Relaxed surfaces of MoOsBe (Ima2)

Miller indices refer to the conventional cell with roughly a = 4.6 Å, b = 5.7 Å, c = 5.7 Å. A slab's termination, or an adsorbate's site, needn't be the most stable one. Unless it was free, the lattice is the bulk crystal's, which may come from another functional.

A (011) slab (4 Be, 4 Mo and 4 Os atoms), relaxed in RPBE with the first 6 atoms held:
12
Lattice="4.6396 0 0 2.3198 4.0314 0 0 0 21.8895" pbc="T T F"
Mo 3.48 0.651 6.275
Os 1.16 2.006 7.281
Mo 3.48 3.358 7.27
Os 3.48 0.65 8.651
Be 2.32 2.655 9.318
Be 4.64 2.655 9.318
Mo 1.16 0.646 10.099
Os 3.48 1.985 11.303
Mo 5.8 3.419 11.383
Os 1.16 0.55 12.605
Be 2.327 2.518 13.324
Be 4.633 2.518 13.324

A (011) slab (4 Be, 4 Mo and 4 Os atoms), relaxed in RPBE with the first 6 atoms held:
12
Lattice="4.6396 0 0 2.3198 4.0314 0 0 0 21.8895" pbc="T T F"
Be 2.32 2.563 6.064
Be 4.64 2.563 6.064
Os 1.16 0.59 6.796
Os 3.48 1.995 8.043
Mo 5.8 3.415 8.05
Mo 1.16 0.647 9.318
Be 2.321 2.65 10.087
Be 4.638 2.65 10.087
Os 3.48 0.647 10.735
Os 1.16 2.003 12.115
Mo 3.48 3.356 12.13
Mo 3.48 0.648 13.115

A (011) slab with C added as an adsorbate (12 Be, 1 C, 12 Mo and 12 Os atoms), relaxed in RPBE with the first 18 atoms held:
37
Lattice="6.9595 4.0314 0 -6.9595 4.0314 0 0 0 21.8895" pbc="T T F"
Mo -3.48 4.682 6.275
Mo 1.16 4.682 6.275
Mo 5.8 4.682 6.275
Os 1.16 2.006 7.281
Mo -1.16 3.358 7.27
Mo 3.48 3.358 7.27
Os -1.16 6.038 7.281
Os 3.48 6.038 7.281
Mo 1.16 7.389 7.27
Os -3.48 4.682 8.651
Os 1.16 4.682 8.651
Os 5.8 4.682 8.651
Be -2.32 2.655 9.318
Be 0 2.655 9.318
Be 2.32 2.655 9.318
Be -2.32 6.687 9.318
Be 0 6.687 9.318
Be 2.32 6.687 9.318
Mo -5.781 4.665 10.117
Mo -1.16 4.68 10.092
Mo 3.461 4.665 10.117
Os -1.16 1.991 11.249
Os -3.504 6.006 11.317
Os 1.184 6.006 11.318
Mo -3.464 3.413 11.382
Mo 1.145 3.413 11.382
Mo 5.799 3.376 11.365
Os -1.16 4.624 12.614
Os 0.984 0.576 12.653
Os 3.655 4.607 12.653
C -1.159 0.982 13.118
Be 2.306 2.568 13.343
Be 2.333 6.602 13.343
Be -2.223 2.535 13.41
Be -0.096 2.536 13.41
Be -2.371 6.496 13.375
Be 0.051 6.495 13.376

A (011) slab with C added as an adsorbate (12 Be, 1 C, 12 Mo and 12 Os atoms), relaxed in RPBE with the first 18 atoms held:
37
Lattice="6.9595 4.0314 0 -6.9595 4.0314 0 0 0 21.8895" pbc="T T F"
Be -2.32 2.563 6.064
Be 0 2.563 6.064
Be 2.32 2.563 6.064
Be -2.32 6.594 6.064
Be 0 6.594 6.064
Be 2.32 6.594 6.064
Os -5.8 4.621 6.796
Os -1.16 4.621 6.796
Os 3.48 4.621 6.796
Os -1.16 1.995 8.043
Os -3.48 6.026 8.043
Os 1.16 6.026 8.043
Mo -3.48 3.415 8.05
Mo 1.16 3.415 8.05
Mo 5.8 3.415 8.05
Mo -5.8 4.679 9.318
Mo -1.16 4.679 9.318
Mo 3.48 4.679 9.318
Be 2.328 2.649 10.082
Be -2.302 2.655 10.069
Be 0.014 2.666 10.085
Be -2.341 6.661 10.078
Be -0.01 6.667 10.051
Be 2.311 6.678 10.105
Os 5.804 4.669 10.703
Os -3.492 4.656 10.765
Os 1.178 4.688 10.764
Os 1.187 2.028 12.09
Mo 3.471 3.306 12.121
Mo -5.937 3.449 12.093
Mo -1.139 3.393 12.101
Os 3.633 5.912 12.104
Os -1.176 5.97 12.055
Mo 5.798 4.687 13.119
Mo -3.603 4.435 13.198
Mo 1.261 4.916 13.202
C 2.334 6.667 13.53

A (011) slab with O added as an adsorbate (12 Be, 12 Mo, 1 O and 12 Os atoms), relaxed in RPBE with the first 18 atoms held:
37
Lattice="6.9595 4.0314 0 -6.9595 4.0314 0 0 0 21.8895" pbc="T T F"
Mo -3.48 4.682 6.275
Mo 1.16 4.682 6.275
Mo 5.8 4.682 6.275
Os 1.16 2.006 7.281
Mo -1.16 3.358 7.27
Mo 3.48 3.358 7.27
Os -1.16 6.038 7.281
Os 3.48 6.038 7.281
Mo 1.16 7.389 7.27
Os -3.48 4.682 8.651
Os 1.16 4.682 8.651
Os 5.8 4.682 8.651
Be -2.32 2.655 9.318
Be 0 2.655 9.318
Be 2.32 2.655 9.318
Be -2.32 6.687 9.318
Be 0 6.687 9.318
Be 2.32 6.687 9.318
Mo -5.81 4.679 10.076
Mo -1.16 4.668 10.146
Mo 3.49 4.679 10.076
Os -1.16 1.951 11.267
Os 3.489 2.039 11.318
Mo 5.8 3.369 11.328
Os 1.151 6.07 11.318
Mo -3.399 3.453 11.38
Mo 1.079 3.453 11.38
Os -5.649 4.654 12.59
Os 3.329 4.654 12.59
Os -1.16 4.431 12.692
Be 2.29 2.627 13.318
Be 2.349 6.659 13.318
Be -2.293 2.387 13.356
Be -0.026 2.387 13.356
Be 4.576 2.975 13.591
Be 0.064 7.006 13.592
O -1.16 6.188 14.037

A (011) slab (12 Be, 12 Mo and 12 Os atoms), relaxed in RPBE with the first 18 atoms held:
36
Lattice="6.9595 4.0314 0 -6.9595 4.0314 0 0 0 21.8895" pbc="T T F"
Mo -3.48 4.682 6.275
Mo 1.16 4.682 6.275
Mo 5.8 4.682 6.275
Os 1.16 2.006 7.281
Mo -1.16 3.358 7.27
Mo 3.48 3.358 7.27
Os -1.16 6.038 7.281
Os 3.48 6.038 7.281
Mo 1.16 7.389 7.27
Os -3.48 4.682 8.651
Os 1.16 4.682 8.651
Os 5.8 4.682 8.651
Be -2.32 2.655 9.318
Be 0 2.655 9.318
Be 2.32 2.655 9.318
Be -2.32 6.687 9.318
Be 0 6.687 9.318
Be 2.32 6.687 9.318
Mo -5.799 4.679 10.101
Mo -1.16 4.679 10.101
Mo 3.48 4.679 10.101
Os -1.16 1.99 11.304
Os -3.48 6.022 11.304
Os 1.16 6.022 11.304
Mo -3.48 3.42 11.38
Mo 1.16 3.42 11.38
Mo 5.8 3.42 11.38
Os -5.799 4.591 12.606
Os -1.16 4.592 12.605
Os 3.48 4.591 12.606
Be -2.311 2.526 13.328
Be -0.008 2.526 13.328
Be 2.328 2.526 13.328
Be -2.328 6.557 13.328
Be 0.008 6.557 13.328
Be 2.311 6.557 13.328

A (011) slab with N added as an adsorbate (12 Be, 12 Mo, 1 N and 12 Os atoms), relaxed in RPBE with the first 18 atoms held:
37
Lattice="6.9595 4.0314 0 -6.9595 4.0314 0 0 0 21.8895" pbc="T T F"
Mo -3.48 4.682 6.275
Mo 1.16 4.682 6.275
Mo 5.8 4.682 6.275
Os 1.16 2.006 7.281
Mo -1.16 3.358 7.27
Mo 3.48 3.358 7.27
Os -1.16 6.038 7.281
Os 3.48 6.038 7.281
Mo 1.16 7.389 7.27
Os -3.48 4.682 8.651
Os 1.16 4.682 8.651
Os 5.8 4.682 8.651
Be -2.32 2.655 9.318
Be 0 2.655 9.318
Be 2.32 2.655 9.318
Be -2.32 6.687 9.318
Be 0 6.687 9.318
Be 2.32 6.687 9.318
Mo -5.815 4.682 10.069
Mo -1.16 4.669 10.147
Mo 3.495 4.682 10.069
Os -1.16 1.885 11.28
Os 3.456 2.049 11.317
Os 1.184 6.08 11.317
Mo -3.404 3.445 11.357
Mo 1.084 3.445 11.357
Mo -1.16 7.351 11.405
Os -5.62 4.736 12.579
Os 3.3 4.736 12.579
Os -1.16 4.531 12.695
Be -2.275 2.44 13.333
Be -0.045 2.44 13.333
Be -4.601 2.716 13.342
Be 2.281 2.716 13.342
Be 4.5 3.117 13.613
N -1.16 6.252 13.642
Be 0.14 7.148 13.613

A (011) slab with N added as an adsorbate (12 Be, 12 Mo, 1 N and 12 Os atoms), relaxed in RPBE with the first 18 atoms held:
37
Lattice="6.9595 4.0314 0 -6.9595 4.0314 0 0 0 21.8895" pbc="T T F"
Mo -3.48 4.682 6.275
Mo 1.16 4.682 6.275
Mo 5.8 4.682 6.275
Os 1.16 2.006 7.281
Mo -1.16 3.358 7.27
Mo 3.48 3.358 7.27
Os -1.16 6.038 7.281
Os 3.48 6.038 7.281
Mo 1.16 7.389 7.27
Os -3.48 4.682 8.651
Os 1.16 4.682 8.651
Os 5.8 4.682 8.651
Be -2.32 2.655 9.318
Be 0 2.655 9.318
Be 2.32 2.655 9.318
Be -2.32 6.687 9.318
Be 0 6.687 9.318
Be 2.32 6.687 9.318
Mo -5.799 4.665 10.085
Mo -1.16 4.665 10.085
Mo 3.48 4.696 10.129
Os -1.206 1.954 11.294
Mo -3.48 3.482 11.333
Os 1.206 5.985 11.294
Os 3.48 2.025 11.361
Mo 1.144 3.365 11.363
Mo -1.144 7.396 11.363
Os -5.971 4.498 12.605
Os -0.989 4.498 12.605
Os 3.48 4.747 12.69
Be -4.626 2.684 13.338
Be -2.334 2.684 13.338
Be -0.08 2.445 13.35
Be 0.08 6.477 13.35
Be 2.179 2.126 13.577
N 3.48 3.041 13.633
Be -2.179 6.157 13.577
